Relaxed crystal structures

Ba3AlSiH5 (R3m), relaxed in r2SCAN:
{"group": "R3m", "cell": {"a": 4.375, "c": 37.975}, "sites": [["Ba", "3a", 0, 0, 0], ["Ba", "3a", 0, 0, 0.4303], ["Ba", "3a", 0, 0, 0.8614], ["Al", "3a", 0, 0, 0.602], ["Si", "3a", 0, 0, 0.2562], ["H", "3a", 0, 0, 0.0722], ["H", "3a", 0, 0, 0.3596], ["H", "3a", 0, 0, 0.7902], ["H", "3a", 0, 0, 0.5036], ["H", "3a", 0, 0, 0.647]]}

Ba3GaSiH5 (R3m), relaxed in r2SCAN:
{"group": "R3m", "cell": {"a": 4.357, "c": 37.841}, "sites": [["Ba", "3a", 0, 0, 0], ["Ba", "3a", 0, 0, 0.4307], ["Ba", "3a", 0, 0, 0.8622], ["Ga", "3a", 0, 0, 0.6028], ["Si", "3a", 0, 0, 0.2563], ["H", "3a", 0, 0, 0.0724], ["H", "3a", 0, 0, 0.3597], ["H", "3a", 0, 0, 0.7909], ["H", "3a", 0, 0, 0.504], ["H", "3a", 0, 0, 0.6478]]}

Ba3GaGeH5 (R3m), relaxed in r2SCAN:
{"group": "R3m", "cell": {"a": 4.391, "c": 37.756}, "sites": [["Ba", "3a", 0, 0, 0], ["Ba", "3a", 0, 0, 0.4306], ["Ba", "3a", 0, 0, 0.8619], ["Ga", "3a", 0, 0, 0.6034], ["Ge", "3a", 0, 0, 0.2551], ["H", "3a", 0, 0, 0.0726], ["H", "3a", 0, 0, 0.3593], ["H", "3a", 0, 0, 0.7905], ["H", "3a", 0, 0, 0.5039], ["H", "3a", 0, 0, 0.6484]]}

Ba3GaSnH5 (R3m), relaxed in r2SCAN:
{"group": "R3m", "cell": {"a": 4.525, "c": 38.023}, "sites": [["Ba", "3a", 0, 0, 0], ["Ba", "3a", 0, 0, 0.4283], ["Ba", "3a", 0, 0, 0.8575], ["Ga", "3a", 0, 0, 0.6059], ["Sn", "3a", 0, 0, 0.2546], ["H", "3a", 0, 0, 0.0724], ["H", "3a", 0, 0, 0.3581], ["H", "3a", 0, 0, 0.7872], ["H", "3a", 0, 0, 0.5014], ["H", "3a", 0, 0, 0.6507]]}
